Relaxed structures: amorphous Fe51Co29Ta20

A learned potential made each cell by melting and quenching, and DFT then relaxed it at 0 K.

A cell of the glass, with its volume free (Co28Fe50Ta20), relaxed in r2SCAN:
98
Lattice="10.788 0 0 0 10.788 0 0 0 10.788" pbc="T T T"
Fe 0.12 2.514 0.209
Fe 4.115 1.818 0.429
Ta 9.046 4.529 0.567
Fe 8.453 1.761 0.836
Ta 5.468 8.087 0.879
Co 0.657 4.649 0.973
Fe 8.146 7.201 1.037
Fe 4.251 5.87 1.114
Ta 7.621 9.905 1.105
Fe 3.852 10.204 1.069
Ta 1.206 9.202 1.162
Co 10.037 0.223 1.293
Fe 1.702 1.052 1.344
Co 6.117 1.266 1.579
Co 10.442 6.806 1.642
Fe 2.597 3.587 1.712
Fe 1.992 6.496 1.781
Co 5.033 3.656 1.94
Fe 7.351 3.469 2.124
Co 9.569 8.844 2.23
Co 6.655 5.784 2.539
Co 3.853 1.451 2.649
Fe 3.506 8.128 2.617
Ta 10.259 2.697 2.728
Co 7.266 8.151 3.007
Fe 9.067 5.567 3.084
Ta 5.473 10.133 3.143
Fe 2.581 10.244 3.267
Fe 3.816 5.607 3.363
Ta 8.191 0.54 3.501
Co 0.725 8.02 3.509
Fe 0.076 10.634 3.459
Co 1.612 1.789 3.615
Ta 1.127 5.093 3.681
Fe 5.853 2.148 3.88
Co 3.469 3.318 3.985
Fe 5.285 7.447 4.178
Fe 8.051 3.466 4.308
Co 5.627 4.575 4.411
Fe 9.174 8.494 4.4
Co 3.666 1.023 4.998
Fe 10.045 4.253 5.075
Ta 7.484 6.33 5.144
Ta 2.625 7.497 5.07
Co 6.993 9.139 5.175
Co 4.128 9.506 5.161
Fe 10.166 1.663 5.275
Fe 10.359 6.68 5.279
Fe 1.543 10.693 5.396
Co 5.928 0.37 5.63
Fe 3.133 5.051 5.631
Fe 7.784 1.617 5.735
Ta 1.572 2.94 5.819
Fe 9.362 10.237 5.9
Ta 4.761 2.88 6.284
Fe 0.476 8.658 6.304
Fe 7.148 4.11 6.445
Fe 0.927 5.318 6.615
Co 5.04 5.775 6.584
Co 8.441 7.982 6.829
Ta 5.4 8.245 6.969
Fe 9.403 3.249 7.13
Co 9.198 5.6 7.097
Fe 2.844 9.503 7.172
Fe 2.743 1.427 7.38
Co 0.714 0.001 7.547
Co 7.322 10.21 7.451
Co 4.712 0.148 7.558
Fe 9.356 0.941 7.673
Fe 6.959 6.256 7.888
Fe 2.947 4.176 7.973
Ta 2.518 6.882 7.992
Co 10.646 7.213 8
Ta 6.961 1.924 8.072
Fe 0.603 2.221 8.299
Fe 9.571 9.37 8.284
Co 5.649 4.285 8.402
Fe 4.477 2.238 8.883
Fe 8.062 4.355 8.861
Ta 0.192 4.665 8.999
Fe 1.183 8.924 9.044
Fe 4.691 6.47 9.232
Fe 4.184 8.895 9.171
Ta 7.177 8.413 9.401
Co 9.15 2.469 9.483
Fe 8.957 6.576 9.508
Ta 2.678 0.178 9.648
Co 8.374 0.139 9.748
Fe 10.777 0.296 9.886
Ta 5.685 0.058 9.958
Fe 2.25 2.864 9.97
Fe 2.488 5.37 10.274
Fe 0.649 6.901 10.333
Co 4.379 4.066 10.383
Fe 6.567 2.826 10.536
Fe 9.745 8.759 10.556
Ta 6.544 5.518 10.66
Fe 2.957 7.787 10.737

A cell of the glass, with its volume free (Co30Fe52Ta20), relaxed in r2SCAN:
102
Lattice="10.9169 0 0 0 10.9169 0 0 0 10.9169" pbc="T T T"
Co 1.735 2.657 0.029
Fe 10.822 0.747 0.109
Ta 10.07 3.288 0.065
Fe 9.722 7.821 0.236
Fe 3.133 8.652 0.491
Ta 4.315 2.116 0.581
Co 0.629 9.319 0.624
Fe 2.269 0.315 0.819
Fe 3.099 4.571 0.801
Co 7.068 6.504 0.896
Fe 6.746 2.487 0.999
Co 6.601 0.013 1.137
Fe 9.156 9.991 1.069
Co 8.028 4.348 1.239
Co 5.665 8.652 1.338
Fe 9.885 5.811 1.411
Co 4.373 6.551 1.443
Ta 1.496 6.922 1.495
Co 0.924 4.325 1.783
Ta 8.821 1.442 2.071
Fe 0.574 2.064 2.113
Co 4.201 10.504 2.054
Fe 7.917 8.291 2.158
Co 2.878 2.907 2.404
Ta 5.269 4.45 2.444
Co 0.073 10.717 2.439
Co 1.929 9.306 2.584
Fe 10.309 8.167 2.915
Fe 9.852 3.714 3.016
Fe 3.925 8.208 3.087
Ta 5.387 1.629 3.189
Fe 2.626 5.244 3.185
Fe 7.41 3.208 3.292
Fe 6.105 7.071 3.27
Fe 6.198 9.867 3.378
Ta 2.425 0.765 3.533
Fe 0.176 5.773 3.575
Co 8.879 10.086 3.58
Ta 8.342 5.802 3.653
Fe 1.685 7.544 4.24
Fe 1.26 3.315 4.266
Fe 7.526 0.962 4.354
Ta 10.436 1.238 4.538
Fe 4.327 6.066 4.489
Fe 7.76 8.151 4.671
Fe 0.593 9.751 4.676
Co 3.657 3.149 4.792
Fe 6.244 4.677 4.943
Fe 2.961 9.556 4.963
Co 4.542 0.424 5.226
Fe 5.295 8.726 5.249
Fe 10.229 7.205 5.435
Co 1.893 5.545 5.515
Ta 8.359 3.369 5.56
Fe 10.508 4.617 5.605
Fe 1.83 1.224 5.923
Fe 5.942 2.357 5.921
Fe 9.343 9.514 5.861
Fe 6.729 10.455 6.011
Fe 6.042 6.609 6.282
Fe 8.778 0.952 6.424
Ta 3.499 7.454 6.444
Fe 4.261 4.596 6.607
Co 8.442 5.948 6.631
Co 10.791 2.426 6.714
Co 1.872 3.606 6.76
Co 1.09 8.129 6.86
Co 7.418 8.368 6.914
Fe 3.694 2.094 7.034
Ta 3.225 10.357 7.369
Ta 0.099 10.554 7.404
Fe 10.815 5.86 7.623
Fe 6.8 4.64 7.695
Co 5.454 0.536 7.785
Fe 7.404 2.083 7.853
Fe 9.181 3.835 7.904
Fe 2.222 5.88 7.952
Co 5.441 8.726 7.987
Ta 9.432 7.996 8.108
Co 4.712 6.106 8.378
Ta 7.777 10.407 8.449
Co 5.299 3.067 8.515
Fe 1.374 1.551 8.722
Fe 9.761 1.554 8.705
Co 0.464 3.789 8.696
Co 7.011 6.869 8.782
Fe 3.26 8.249 8.845
Ta 3.082 3.849 9.181
Co 3.583 1.254 9.329
Ta 0.867 7.642 9.547
Fe 1.86 10.123 9.577
Fe 10.036 9.924 9.651
Co 7.767 3.264 9.817
Ta 8.851 5.649 9.804
Fe 6.156 1.354 9.887
Fe 5.286 7.506 10.247
Ta 4.793 10.156 10.168
Fe 3.144 6.349 10.251
Co 0.926 5.272 10.441
Fe 8.385 0.922 10.502
Ta 5.737 4.766 10.474
Fe 7.506 8.756 10.457

A cell of the glass, with its volume free (Co28Fe50Ta20), relaxed in r2SCAN:
98
Lattice="10.7988 0 0 0 10.7988 0 0 0 10.7988" pbc="T T T"
Fe 7.358 0.841 0.035
Fe 9.991 2.139 0.01
Fe 10.587 8.76 0.245
Fe 3.461 2.898 0.415
Fe 7.733 3.478 0.54
Fe 1.08 0.041 0.622
Co 5.198 9.053 0.685
Fe 3.854 6.937 1.145
Fe 2.493 8.917 1.08
Fe 9.425 10.619 1.183
Fe 1.189 2.566 1.286
Co 7.542 5.697 1.35
Ta 10.052 4.561 1.428
Ta 5.171 4.776 1.575
Ta 2.109 5.143 1.558
Ta 5.584 1.895 1.846
Co 2.914 0.941 1.877
Co 0.044 6.992 1.907
Fe 6.514 7.657 2.004
Co 7.161 10.296 2.066
Fe 8.86 8.33 2.172
Ta 8.623 1.908 2.386
Fe 0.292 9.315 2.539
Fe 4.857 10.314 2.6
Co 3.123 3.158 2.708
Fe 0.313 0.877 2.852
Fe 7.304 3.937 2.927
Fe 4.433 8.039 3.11
Co 0.521 3.182 3.402
Ta 1.982 7.564 3.533
Fe 2.53 10.124 3.524
Co 3.686 5.652 3.571
Ta 8.557 6.266 3.659
Fe 0.364 5.487 3.819
Fe 5.989 5.957 3.835
Fe 9.04 10.223 3.758
Co 5.115 3.464 3.967
Fe 3.971 1.335 4.189
Ta 6.65 1.043 4.328
Co 9.211 3.955 4.329
Ta 6.811 8.642 4.352
Fe 10.391 7.997 4.705
Co 1.613 1.632 4.815
Fe 0.553 10.288 4.862
Ta 2.659 3.983 4.982
Co 4.474 9.578 4.95
Ta 9.643 1.61 5.096
Fe 7.011 3.719 5.321
Ta 4.163 7.159 5.711
Fe 1.552 6.239 5.769
Fe 0.311 3.723 5.907
Co 4.955 4.832 5.903
Fe 9.822 5.873 5.903
Co 7.927 10.38 5.87
Co 2.896 0.125 5.976
Fe 1.89 8.768 6.122
Fe 4.57 2.379 6.413
Ta 6.986 6.194 6.383
Fe 8.669 8.077 6.508
Co 5.439 0.08 6.635
Fe 7.11 1.812 6.809
Co 6.164 8.662 6.764
Co 10.207 9.745 6.887
Co 0.922 0.609 7.209
Co 2.039 2.638 7.247
Ta 8.739 3.898 7.198
Co 9.28 1.116 7.406
Fe 3.104 4.796 7.423
Fe 0.233 7.515 7.366
Co 3.864 9.072 7.501
Co 0.558 5.095 7.815
Fe 5.882 3.887 7.904
Co 2.5 7.008 7.945
Co 3.504 0.546 8.105
Co 5.07 6.79 8.124
Fe 9.239 6.212 8.302
Ta 7.682 10.329 8.33
Fe 10.645 2.575 8.369
Fe 5.707 1.255 8.732
Fe 7.326 7.625 8.672
Fe 3.738 2.772 8.842
Ta 1.512 9.473 8.941
Fe 9.595 8.544 8.95
Fe 7.98 2.392 9.127
Fe 5.554 9.349 9.148
Fe 9.991 0.118 9.539
Fe 1.643 1.371 9.549
Co 7.178 5.141 9.481
Co 9.604 4.381 9.709
Ta 3.915 5.27 9.842
Fe 3.609 8.041 9.782
Ta 1.368 3.91 9.853
Ta 0.912 6.662 10.089
Fe 5.684 3.018 10.284
Fe 5.952 6.954 10.499
Ta 3.902 0.228 10.554
Fe 8.911 6.844 10.716
Fe 7.749 9.068 10.75

A cell of the glass, with its volume free (Co30Fe52Ta20), relaxed in r2SCAN:
102
Lattice="10.9083 0 0 0 10.9083 0 0 0 10.9083" pbc="T T T"
Ta 3.43 3.469 0.03
Fe 7.768 9.112 0.323
Co 1.757 1.497 0.412
Co 7.625 2.424 0.413
Co 6.286 6.829 0.383
Ta 3.896 0.356 0.652
Fe 1.294 10.204 0.726
Fe 7.985 5.156 0.914
Fe 10.48 5.574 0.892
Co 6.496 0.29 0.951
Co 8.85 0.387 1.108
Fe 0.747 3.446 1.103
Fe 1.554 7.781 1.222
Co 5.595 8.963 1.351
Fe 5.494 2.4 1.574
Co 10.05 9.438 1.648
Fe 8.58 7.334 1.694
Fe 9.358 3.152 1.81
Fe 4.883 4.76 1.85
Co 4.112 6.983 1.816
Fe 3.282 9.263 2.179
Ta 2.097 5.274 2.26
Fe 3.182 2.613 2.495
Fe 7.152 3.953 2.627
Fe 2.3 0.489 2.906
Ta 10.626 1.054 2.886
Fe 7.522 1.464 2.889
Fe 10.726 7.364 2.865
Ta 7.712 9.553 2.865
Ta 6.667 6.591 3.06
Fe 0.983 9.467 3.136
Ta 5.102 0.106 3.2
Fe 9.196 5.294 3.187
Co 0.161 3.656 3.565
Fe 2.391 7.418 3.561
Fe 4.943 8.415 3.781
Fe 4.459 5.967 4.07
Ta 5.392 3.149 4.161
Co 9.869 9.506 4.224
Fe 2.985 4.15 4.36
Co 0.663 5.899 4.408
Co 8.329 3.057 4.514
Co 8.854 0.574 4.707
Fe 1.7 2.073 4.665
Ta 2.883 9.573 4.899
Co 3.877 1.224 4.97
Ta 8.954 7.299 4.976
Co 6.49 1.013 5.095
Co 7.476 9.52 5.312
Co 7.243 5.189 5.379
Fe 0.569 8.198 5.351
Fe 0.627 10.904 5.381
Fe 9.786 4.723 5.486
Fe 10.22 2.196 5.741
Co 5.124 10.039 5.715
Fe 1.272 4.144 5.906
Ta 2.821 6.708 5.976
Ta 5.874 7.442 5.987
Fe 4.785 4.945 6.244
Fe 3.518 2.922 6.527
Co 6.292 3.126 6.494
Co 0.459 6.29 6.845
Fe 2.823 0.417 6.928
Fe 7.974 1.272 6.852
Ta 9.54 10.128 6.988
Co 8.493 3.624 7.108
Co 7.984 7.708 7.22
Fe 1.195 2.11 7.275
Fe 1.316 9.45 7.352
Fe 6.719 9.813 7.508
Ta 5.29 1.018 7.604
Co 9.166 5.834 7.589
Co 10.725 4 7.705
Ta 4.045 8.98 7.683
Co 4.325 6.48 8.089
Ta 6.724 5.361 8.181
Fe 10.364 7.948 8.182
Co 9.874 1.707 8.34
Ta 2.403 4.612 8.26
Co 2.06 7.122 8.526
Fe 4.785 3.686 8.572
Fe 7.086 2.784 8.764
Fe 3.032 1.971 8.918
Fe 1.005 0.506 9.106
Fe 6.12 7.777 9.068
Fe 8.312 8.908 9.083
Fe 0.021 5.824 9.317
Co 3.173 10.549 9.338
Ta 7.886 0.52 9.491
Co 0.877 3.128 9.651
Ta 9.184 3.927 9.832
Co 1.292 8.812 9.751
Fe 5.669 10.048 9.786
Fe 8.447 6.633 9.872
Fe 10.112 10.139 9.923
Fe 5.433 1.725 10.079
Fe 4.438 5.773 10.26
Ta 3.698 8.279 10.576
Fe 6.177 4.137 10.68
Fe 2.002 5.904 10.671
Fe 10.31 1.62 10.834
Fe 10.315 7.821 10.861
